Relaxed point defects in Na2HfBr6 (R-3)

Each is one defect in a periodic cell, named by the atoms that it adds and removes. Nearby atoms may have rearranged, and its site needn't be the most stable one. Unless it was free, the lattice is the bulk crystal's, which may come from another functional.

Se in place of one Br atom (Br35Hf6Na12Se, charge +3), loosely relaxed in r2SCAN+rVV10:
54
Lattice="7.0872 -8.1836 -6.1445 -3.5436 10.2295 -6.1445 7.0872 8.1836 6.1445" pbc="T T T"
Se 3.374 2.607 -9.109
Br 4.565 4.304 -7.871
Br 8.171 5.797 -7.679
Br 1.165 5.899 -7.7
Br 4.782 -0.329 -7.543
Na 6.88 8.175 -6.568
Na 0.123 8.212 -6.42
Na 7.087 -3.803 -6.327
Hf -0.022 4.295 -6.062
Na 3.594 1.923 -5.951
Hf 7.359 4.022 -5.948
Na 3.395 6.336 -5.773
Na 7.121 -0.063 -5.748
Br 6.072 5.925 -4.775
Br 9.803 -0.013 -4.664
Br 9.493 8.593 -4.697
Br 5.641 10.046 -4.686
Br 2.449 -0.223 -4.585
Br 9.427 3.94 -4.558
Br 2.098 4.044 -4.591
Br -1.061 6.073 -4.589
Br -1.58 10.239 -4.623
Br 2.651 12.229 -4.569
Br 5.568 -2.195 -4.49
Br 6.005 2.365 -4.532
Br 2.241 8.613 -4.549
Br 8.261 10.476 -1.674
Br 7.822 -1.868 -1.551
Br 8.206 1.789 -1.577
Br 4.432 4.271 -1.552
Br 8.592 6.214 -1.629
Br 4.79 7.875 -1.647
Br 5.061 12.376 -1.581
Br 12.039 0.23 -1.508
Br 4.831 0.286 -1.474
Br 1.428 6.413 -1.541
Br 0.807 10.399 -1.515
Br 1.038 1.897 -1.39
Br 11.625 4.156 -1.438
Na 3.595 10.161 -0.451
Na 7.039 4.127 -0.286
Hf 7.005 0.09 0.001
Hf 10.611 6.091 0.04
Hf 3.561 6.213 -0.046
Na 7.116 8.026 0.036
Na 3.535 14.24 0.018
Na 10.426 2.081 0.215
Na 3.622 2.244 0.321
Br 6.064 10.433 1.314
Br 9.368 4.352 1.529
Br 2.322 4.504 1.532
Br 5.668 6.037 1.505
Br 8.128 6.18 4.388
Hf 7.162 7.978 5.765

Se in place of one Br atom (Br35Hf6Na12Se, atomic moments summing to 0.6 μB), relaxed in r2SCAN+rVV10:
54
Lattice="7.0872 -8.1836 -6.1445 -3.5436 10.2295 -6.1445 7.0872 8.1836 6.1445" pbc="T T T"
Se 2.607 3.9 -10.758
Br 4.702 -0.269 -7.666
Br 4.988 4.189 -7.684
Br 1.172 5.884 -7.693
Br 8.245 5.887 -7.667
Na -0.003 8.161 -6.362
Na 3.57 2.041 -6.316
Na 7.025 8.15 -6.3
Na 7.087 -3.892 -6.162
Hf 0.024 4.096 -6.173
Hf 7.104 4.089 -6.154
Hf 3.538 -2.045 -6.131
Hf 10.568 10.131 -6.075
Na 7.103 0.031 -5.991
Na 3.549 6.137 -6
Br 5.629 -2.048 -4.557
Br 2.52 -0.141 -4.648
Br 9.69 -0.131 -4.633
Br 5.954 2.309 -4.623
Br 2.139 3.981 -4.64
Br 9.233 3.993 -4.634
Br -0.955 5.953 -4.638
Br 6.108 5.959 -4.618
Br 2.377 8.438 -4.644
Br -1.398 9.988 -4.641
Br 5.643 10.125 -4.631
Br 2.552 12.115 -4.615
Br 9.415 8.407 -4.55
Br 4.698 7.925 -1.57
Br 8.123 10.439 -1.611
Br 8.019 -1.879 -1.54
Br 12.033 -0.06 -1.541
Br 4.938 0.143 -1.516
Br 8.232 1.784 -1.525
Br 4.498 4.228 -1.504
Br 11.669 4.265 -1.484
Br 8.53 6.192 -1.544
Br 1.436 6.263 -1.52
Br 0.99 10.389 -1.536
Br 4.989 12.369 -1.548
Br 0.935 1.908 -1.321
Na 3.568 10.232 -0.177
Na 7.091 4.07 -0.148
Hf 7.063 0.008 -0.004
Hf 3.575 6.156 -0.005
Na 7.116 8.19 0.03
Na 10.675 1.997 0.111
Na 3.565 14.319 0.127
Na 3.474 2.022 0.219
Br 9.507 4.333 1.517
Br 5.714 6.072 1.477
Br 5.999 10.444 1.463
Br 2.437 4.401 1.566
Br 8.069 6.273 4.593

Se in place of one Br atom (Br35Hf6Na12Se, charge +2, atomic moments summing to 0.7 μB), loosely relaxed in r2SCAN+rVV10:
54
Lattice="7.0872 -8.1836 -6.1445 -3.5436 10.2295 -6.1445 7.0872 8.1836 6.1445" pbc="T T T"
Se 3.557 2.597 -9.342
Br 4.859 4.398 -8.219
Br 1.179 5.679 -7.837
Br 8.247 5.856 -7.711
Br 4.777 -0.366 -7.545
Na 0.174 8.09 -6.737
Na 6.959 8.231 -6.56
Na 7.058 -3.74 -6.434
Na 3.379 1.91 -6.313
Hf 7.219 4.063 -6.132
Na 3.368 6.181 -6.014
Hf -3.269 10.133 -6.049
Na 7.101 -0.001 -5.777
Br 5.981 5.975 -4.899
Br 5.776 2.411 -4.784
Br 9.764 -0.019 -4.66
Br 2.097 3.948 -4.69
Br -0.89 6.06 -4.714
Br 2.297 8.481 -4.706
Br -1.035 9.892 -4.717
Br 5.612 10.006 -4.674
Br 9.174 3.933 -4.576
Br 2.667 12.157 -4.59
Br 5.581 -2.182 -4.503
Br 2.51 -0.135 -4.536
Br 9.625 8.51 -4.381
Br 7.903 -1.865 -1.625
Br 4.913 0.302 -1.553
Br 4.457 4.307 -1.577
Br 1.443 6.467 -1.594
Br 4.791 7.93 -1.621
Br 0.875 10.392 -1.575
Br 8.244 1.799 -1.549
Br 8.513 6.281 -1.516
Br 7.861 10.295 -1.549
Br 4.918 12.434 -1.549
Br 11.503 4.168 -1.36
Br 1.158 1.933 -1.137
Br 12.171 0.397 -0.977
Na 3.578 10.196 -0.371
Na 7.03 4.129 -0.24
Hf 3.559 6.247 -0.078
Hf 7.034 0.034 -0.049
Hf 7.028 12.263 -0.006
Hf 10.561 6.135 0.099
Na 7.034 8.144 0.239
Na 3.58 14.233 0.235
Na 3.683 2.243 0.308
Na 10.34 2.153 0.419
Br 2.311 4.542 1.456
Br 5.622 6.03 1.524
Br 5.869 10.524 1.523
Br 9.301 4.453 1.643
Br 7.969 6.274 4.629
